Relaxed structures from a DFT study of a free-standing (110) film of 6 cation layers cut from tetragonal (P42/nmc) HfO2; indexed on a 3.6 × 3.6 × 5.2 Å cell, with 2 H2O taken up on each face per 26 Å² cell

They can include metastable forms, forms that only their symmetry keeps from distorting, and reference structures, such as a clean host or a free molecule. Many lattices were held, and may come from another functional. Learned potentials proposed many of the starting structures, and made any amorphous part.

A film (8 H, 12 Hf and 28 O atoms), relaxed in r2SCAN+rVV10:
48
Lattice="5.0421 0 0 0 5.1571 0 0 0 30.7" pbc="T T F"
H 1.209 1.213 7
H 1.313 3.792 7
H 2.784 2.388 7.729
H 4.781 4.966 7.73
O 0.937 0.869 7.854
O 3.447 1.686 7.945
O 1.586 3.448 7.854
O 4.118 4.265 7.946
Hf 2.559 0.006 9.054
Hf 5.006 2.584 9.055
O 3.876 1.045 10.315
O 1.347 1.515 10.257
O 3.69 3.623 10.316
O 1.176 4.093 10.258
Hf 2.513 2.544 11.575
Hf 0.009 5.122 11.575
O 1.246 1.021 12.826
O 3.76 1.516 12.846
O 1.276 3.6 12.826
O 3.805 4.094 12.847
Hf 5.039 2.561 14.089
Hf 2.526 5.14 14.089
O 3.783 1.021 15.349
O 1.262 1.525 15.35
O 3.783 3.6 15.35
O 1.262 4.103 15.35
Hf 2.526 2.562 16.611
Hf 5.039 5.14 16.611
O 1.277 1.021 17.874
O 3.806 1.516 17.853
O 1.247 3.6 17.874
O 3.76 4.094 17.854
Hf 0.01 2.543 19.125
Hf 2.514 5.122 19.125
O 3.691 1.045 20.384
O 1.178 1.514 20.442
O 3.878 3.623 20.385
O 1.349 4.093 20.443
Hf 5.007 0.005 21.645
Hf 2.56 2.584 21.646
O 1.587 0.869 22.845
O 4.12 1.686 22.754
O 0.939 3.447 22.846
O 3.448 4.265 22.755
H 4.782 2.387 22.97
H 2.786 4.966 22.971
H 1.314 1.213 23.699
H 1.211 3.791 23.7

A film (8 H, 12 Hf and 28 O atoms), relaxed in r2SCAN+rVV10:
48
Lattice="5.0421 0 0 0 5.1571 0 0 0 30.8" pbc="T T F"
H 1.331 3.798 7.024
H 1.273 1.335 7.301
H 4.746 4.996 7.808
O 1.595 3.423 7.868
O 4.115 4.252 7.932
H 2.828 2.279 7.955
O 0.964 0.934 8.12
O 3.492 1.589 8.17
Hf 5.033 2.7 9.14
Hf 2.57 5.029 9.139
O 0.838 4.393 10.148
O 3.338 3.331 10.172
O 3.393 0.726 10.789
O 0.872 1.831 10.766
Hf 0.105 0.136 11.805
Hf 2.617 2.415 11.821
O 1.346 3.772 12.803
O 3.87 3.941 12.803
O 1.345 1.201 13.18
O 3.868 1.354 13.187
Hf 0.088 2.73 14.17
Hf 2.612 4.986 14.169
O 3.303 3.243 15.149
O 0.783 4.472 15.149
O 3.309 0.666 15.883
O 0.789 1.892 15.881
Hf 0.097 0.154 16.864
Hf 2.618 2.403 16.864
O 1.353 3.793 17.828
O 3.874 3.922 17.827
O 1.351 1.217 18.242
O 3.872 1.342 18.242
Hf 0.093 2.734 19.205
Hf 2.615 4.981 19.205
O 3.284 3.232 20.167
O 0.763 4.485 20.167
O 3.291 0.657 20.937
O 0.77 1.903 20.938
Hf 0.089 0.157 21.893
Hf 2.61 2.402 21.893
O 1.251 3.74 22.833
O 3.771 3.977 22.834
O 1.515 1.035 23.272
O 4.036 1.525 23.272
H 4.341 3.432 23.395
H 1.82 4.286 23.394
H 3.449 0.946 23.776
H 0.927 1.614 23.776
